Relaxed surfaces of Zr3Ce4Pb3O20 (Pmm2)

Miller indices refer to the conventional cell with roughly a = 3.7 Å, b = 18.6 Å, c = 5.3 Å. A slab's termination, or an adsorbate's site, needn't be the most stable one. Unless it was free, the lattice is the bulk crystal's, which may come from another functional.

A (010) slab (8 Ce, 40 O, 6 Pb and 6 Zr atoms), relaxed in r2SCAN:
60
Lattice="3.7163 0 0 0 10.9406 0 0 0 34.4642" pbc="T T F"
O 0 7.114 7.757
O 0 9.796 7.852
Pb 1.858 8.416 8.025
O 1.858 1.326 9.707
O 1.858 4.205 9.676
Ce 0 5.631 9.71
O 1.858 6.897 9.74
Ce 0 0.162 9.837
O 1.858 9.505 9.907
Zr 1.858 2.902 11.294
O 0 1.903 11.437
O 0 4.44 11.546
O 0 7.284 11.544
Zr 1.858 8.252 11.621
O 0 9.89 11.714
O 1.858 3.655 13.296
O 1.858 0.936 13.424
O 1.858 6.443 13.353
Pb 0 5.313 13.466
O 1.858 9.105 13.479
Pb 0 10.799 13.603
Ce 1.858 2.612 15.27
O 0 4.248 15.334
O 0 1.401 15.44
Ce 1.858 8.059 15.42
O 0 6.853 15.451
O 0 9.705 15.456
O 1.858 0.892 17.229
O 1.858 3.782 17.166
Zr 0 5.363 17.185
O 1.858 6.362 17.235
O 1.858 9.253 17.298
Zr 0 10.834 17.279
O 0 1.382 19.013
Ce 1.858 2.589 19.044
O 0 4.235 19.008
O 0 6.871 19.024
O 0 9.718 19.13
Ce 1.858 8.082 19.194
Pb 0 5.329 20.861
O 1.858 3.634 20.985
O 1.858 6.406 21.04
Pb 0 10.783 20.998
O 1.858 0.973 21.111
O 1.858 9.125 21.168
O 0 4.419 22.75
Zr 1.858 2.781 22.843
O 0 1.814 22.92
O 0 9.91 22.918
O 0 7.374 23.027
Zr 1.858 8.372 23.17
O 1.858 4.035 24.557
Ce 0 5.633 24.627
O 1.858 1.426 24.724
Ce 0 0.161 24.754
O 1.858 6.796 24.757
O 1.858 9.675 24.788
Pb 1.858 2.945 26.439
O 0 4.326 26.612
O 0 1.644 26.707

A (010) slab (4 Ce, 20 O, 3 Pb and 3 Zr atoms), relaxed in r2SCAN with the first 12 atoms held:
30
Lattice="3.7163 0 0 0 5.4703 0 0 0 32.5012" pbc="T T F"
O 1.858 0.993 13.369
O 1.858 3.677 13.407
Pb 0 5.351 13.504
O 0 1.44 15.448
Ce 1.858 2.642 15.358
O 0 4.297 15.389
O 1.858 0.949 17.232
O 1.858 3.841 17.232
Zr 0 5.416 17.232
O 0 1.44 19.016
Ce 1.858 2.642 19.106
O 0 4.297 19.075
O 0 1.547 7.716
O 0 4.166 7.791
Pb 1.858 2.782 7.961
Ce 0 0.016 9.682
O 1.858 1.245 9.731
O 1.858 3.903 9.831
O 0 1.778 11.552
Zr 1.858 2.723 11.585
O 0 4.378 11.643
Pb 0 5.375 20.891
O 1.858 0.997 20.974
O 1.858 3.729 21.135
O 0 4.705 22.891
O 0 2.168 23.055
Zr 1.858 3.24 23.204
Ce 0 0.58 24.613
O 1.858 4.616 24.742
O 1.858 1.802 24.848

A (101) slab (16 Ce, 80 O, 12 Pb and 12 Zr atoms), relaxed in r2SCAN with the first 50 atoms held:
120
Lattice="6.6132 0 0 0 18.8842 0 0 0 27.876" pbc="T T F"
Zr 6.568 0 11.813
Ce 3.23 1.874 11.791
Pb 6.515 3.728 11.776
Pb 6.515 15.156 11.776
Ce 3.23 17.01 11.791
Zr 3.322 5.683 11.854
Ce 0.109 7.467 11.917
Ce 0.109 11.417 11.917
Zr 3.322 13.201 11.854
Pb 3.502 9.442 11.976
O 4.085 3.825 12.372
O 4.085 15.059 12.372
O 4.221 0 12.465
O 4.277 7.479 12.502
O 4.277 11.405 12.502
O 1.191 1.784 12.652
O 1.191 17.1 12.652
O 1.493 5.646 12.858
O 1.49 9.442 12.855
O 1.493 13.238 12.858
O 6.354 0 13.914
O 6.39 3.863 13.938
O 6.39 15.021 13.938
O 0.008 7.423 14.095
O 0.008 11.461 14.095
O 3.554 1.843 14.258
O 3.625 5.601 14.306
O 3.625 13.283 14.306
O 3.554 17.041 14.258
O 3.729 9.442 14.377
Zr 4.48 0 14.887
Ce 1.142 1.874 14.865
Pb 4.426 3.728 14.85
Zr 1.234 5.683 14.928
Zr 1.234 13.201 14.928
Pb 4.426 15.156 14.85
Ce 1.142 17.01 14.865
Ce 4.633 7.467 14.991
Pb 1.413 9.442 15.05
Ce 4.633 11.417 14.991
O 1.997 3.825 15.446
O 1.997 15.059 15.446
O 2.133 0 15.539
O 2.188 7.479 15.576
O 2.188 11.405 15.576
O 5.716 1.784 15.726
O 5.716 17.1 15.726
O 6.018 5.646 15.932
O 6.015 9.442 15.929
O 6.018 13.238 15.932
O 3.934 3.44 7.697
O 4.3 7.062 7.91
O 4.273 11.797 7.869
O 0.919 17.48 7.899
O 1.567 9.386 7.989
O 1.105 1.95 8.165
O 0.991 5.573 8.166
O 0.921 13.019 8.201
Pb 5.548 9.403 8.348
Pb 2.171 14.863 8.521
Ce 5.352 2.107 8.73
Pb 2.131 3.858 8.684
O 5.666 15.015 8.711
Ce 5.558 17.058 8.708
Ce 2.324 7.515 8.81
Ce 2.27 11.295 8.833
Zr 1.812 0.104 8.936
Zr 5.522 12.906 8.946
Zr 5.518 5.88 9.013
O 3.485 17.608 9.165
O 3.411 1.509 9.545
O 6.051 3.865 9.454
O 6.326 0.118 9.555
O 6.468 7.566 9.558
O 6.409 11.182 9.642
O 3.532 5.464 9.771
O 3.523 9.415 9.797
O 3.491 13.349 9.795
O 1.726 15.289 10.724
O 1.848 3.732 10.841
O 2.146 7.332 10.969
O 2.136 11.5 11.017
O 1.843 18.825 10.957
O 5.705 13.334 11.107
O 5.635 16.989 11.081
O 5.622 1.868 11.225
O 5.652 5.63 11.233
O 5.748 9.432 11.71
O 4.265 0.045 16.941
O 4.333 3.729 16.987
O 4.333 15.041 17.015
O 4.536 7.446 17.145
O 4.454 11.622 17.178
O 1.313 17.009 17.219
O 1.526 1.858 17.318
O 1.576 5.672 17.325
O 1.555 13.249 17.43
O 1.623 9.417 17.536
Zr 2.282 18.812 17.722
Pb 2.302 3.806 17.904
Zr 5.877 13.217 17.911
Ce 5.604 1.911 17.974
Zr 5.732 5.715 17.955
Pb 2.292 15.246 17.991
Ce 5.507 17.009 17.957
Pb 5.942 9.399 18.103
Ce 2.538 11.369 18.103
Ce 2.642 7.461 18.167
O 0.083 0.018 18.482
O 6.602 3.88 18.548
O 0.109 11.411 18.629
O 6.541 15.06 18.585
O 0.111 7.433 18.694
O 3.423 17.235 18.695
O 3.887 5.731 18.879
O 3.944 9.462 18.851
O 3.579 1.267 19.078
O 3.966 13.116 19.11
O 3.513 2.632 19.397
O 3.323 14.229 19.655

A (031) slab (12 Ce, 60 O, 9 Pb and 9 Zr atoms), relaxed in r2SCAN with the first 38 atoms held:
90
Lattice="3.7163 0 0 0 25.0186 0 0 0 29.4618" pbc="T T F"
O 0 0.622 12.165
O 1.858 8.208 12.303
O 0 21.028 12.388
O 1.858 3.567 12.475
Pb 0 18.538 12.486
Zr 1.858 6.096 12.611
O 0 16.489 12.983
O 1.858 23.95 13.03
O 1.858 19.166 13.414
Ce 1.858 21.749 13.355
Ce 0 9.31 13.59
O 0 11.896 13.555
O 0 7.102 13.893
O 1.858 14.76 13.857
O 0 2.291 14.176
Zr 0 24.983 14.219
Pb 1.858 12.664 14.438
O 1.858 5.299 14.526
O 1.858 10.026 14.48
O 0 22.857 14.583
O 1.858 0.623 14.976
Ce 1.858 3.148 15.025
Ce 0 15.88 15.128
O 0 18.353 15.197
O 1.858 20.955 15.415
O 0 13.672 15.598
Pb 0 6.324 15.854
Zr 1.858 18.947 15.937
O 0 9.034 16.048
O 1.858 16.662 15.96
O 0 4.21 16.294
O 1.858 11.797 16.432
O 0 24.616 16.517
O 1.858 7.155 16.604
Pb 0 22.127 16.615
Zr 1.858 9.684 16.74
O 0 20.077 17.112
O 1.858 2.519 17.159
O 0 2.377 7.664
O 0 18.006 8.193
O 1.858 4.845 8.338
Zr 1.858 2.799 8.46
Ce 1.858 18.494 9.111
O 1.858 20.729 9.13
O 0 8.309 9.413
Ce 0 5.768 9.461
O 0 3.586 9.883
O 1.858 11.22 9.869
O 0 23.6 9.961
O 1.858 1.556 10.13
Pb 1.858 9.094 10.311
Zr 0 21.438 10.259
O 1.858 6.509 10.38
O 0 19.316 10.529
Ce 1.858 24.509 10.862
Ce 0 12.242 10.977
O 0 14.702 11.004
O 1.858 17.204 11.056
O 1.858 22.191 11.102
O 0 10.093 11.517
Pb 0 2.714 11.749
Zr 1.858 15.33 11.823
O 0 5.476 11.903
O 1.858 13.042 11.853
Ce 1.858 0.359 17.506
O 1.858 22.765 17.531
O 0 15.479 17.551
Ce 0 12.972 17.7
O 1.858 18.388 18.003
O 0 5.829 18.232
O 0 10.813 18.199
Zr 0 3.57 18.288
Pb 1.858 16.224 18.524
O 1.858 8.806 18.589
O 1.858 13.827 18.599
O 0 1.542 18.901
O 0 21.796 19.049
O 1.858 4.185 19.148
Ce 1.858 6.647 19.149
Ce 0 19.416 19.227
O 1.858 24.49 19.454
O 0 17.086 19.646
Zr 1.858 22.482 19.791
Pb 0 9.659 20.032
O 1.858 20.276 20.138
O 0 7.511 20.272
Pb 0 0.377 20.861
O 1.858 10.275 20.929
O 0 23.27 21.011
O 1.858 1.093 21.673

A (051) slab (16 Ce, 80 O, 12 Pb and 12 Zr atoms), relaxed in r2SCAN with the first 52 atoms held:
120
Lattice="3.7163 0 0 0 33.2372 0 0 0 26.97" pbc="T T F"
O 1.858 11.967 11.13
O 0 28.907 11.135
O 0 2.199 11.306
O 0 9.195 11.444
O 0 15.85 11.426
O 0 22.512 11.413
Pb 0 26.52 11.849
Ce 1.858 3.239 11.916
Pb 0 6.522 11.929
Ce 1.858 29.845 11.892
Zr 0 33.192 11.926
Zr 1.858 9.997 11.953
Ce 0 20.1 11.96
Zr 1.858 23.271 11.982
Ce 0 13.354 12.102
Pb 1.858 16.813 12.09
O 1.858 7.513 12.45
O 1.858 0.781 12.496
O 1.858 21.064 12.572
O 1.858 27.358 12.591
O 1.858 14.268 12.787
O 0 24.658 12.839
O 0 31.224 12.807
O 0 4.583 12.881
O 0 11.29 12.945
O 0 18.078 12.964
O 1.858 9.7 14.006
O 1.858 3.161 14.139
O 1.858 23.2 14.115
O 1.858 29.588 14.085
O 0 0.171 14.243
O 1.858 16.468 14.238
O 0 6.7 14.415
O 0 20.351 14.534
O 0 27.013 14.521
O 0 13.697 14.552
Ce 1.858 1.11 15
Zr 0 4.457 15.034
Ce 1.858 7.741 15.024
Pb 0 11.023 15.037
Pb 0 31.021 14.957
Zr 1.858 14.498 15.061
Ce 0 24.601 15.068
Zr 1.858 27.773 15.09
Ce 0 17.855 15.21
Pb 1.858 21.314 15.198
O 1.858 5.283 15.604
O 1.858 12.015 15.558
O 1.858 25.565 15.68
O 1.858 31.859 15.699
O 0 2.489 15.915
O 1.858 18.769 15.895
O 1.858 0.868 7.9
O 1.858 20.772 7.947
O 1.858 14.329 8.044
O 1.858 7.493 8.114
O 0 24.403 8.078
O 1.858 27.662 8.083
O 0 4.795 8.234
O 0 30.84 8.174
O 0 11.336 8.336
O 0 18.071 8.25
Pb 0 2.02 8.789
Pb 0 22.055 8.767
Ce 1.858 25.476 8.767
Ce 1.858 31.967 8.839
Zr 1.858 5.55 8.889
Ce 0 15.597 8.858
Zr 1.858 18.875 8.93
Ce 0 8.77 8.96
Pb 1.858 12.35 8.978
Zr 0 28.738 8.976
O 1.858 3.111 9.345
O 1.858 16.615 9.471
O 1.858 22.941 9.564
O 1.858 29.684 9.57
O 1.858 9.721 9.659
O 0 26.728 9.716
O 0 0.016 9.77
O 0 20.144 9.769
O 0 6.781 9.869
O 0 13.624 9.893
O 1.858 5.221 10.908
O 1.858 18.721 11.025
O 1.858 25.136 10.968
O 1.858 31.919 11.049
O 0 29.135 15.945
O 0 9.077 15.987
O 0 15.799 16.062
O 0 22.532 16.098
O 1.858 14.178 17.106
O 1.858 0.817 17.158
O 1.858 7.655 17.194
O 1.858 27.731 17.235
O 0 4.779 17.34
O 1.858 20.965 17.326
O 0 31.362 17.432
O 0 11.239 17.501
O 0 24.781 17.537
O 0 18.179 17.595
Zr 1.858 19.035 18.035
Zr 1.858 32.181 17.961
Pb 0 2.089 18.11
Ce 1.858 5.674 18.1
Zr 0 8.872 18.078
Ce 1.858 12.241 18.132
Pb 0 15.492 18.161
Ce 0 29.013 18.165
Pb 1.858 25.721 18.274
Ce 0 22.248 18.357
O 1.858 3.152 18.687
O 1.858 9.718 18.74
O 1.858 16.579 18.682
O 1.858 30.107 18.82
O 0 0.121 18.945
O 0 6.991 18.938
O 0 13.514 19.022
O 1.858 23.362 18.978
O 0 20.218 19.08
O 0 26.897 19.146
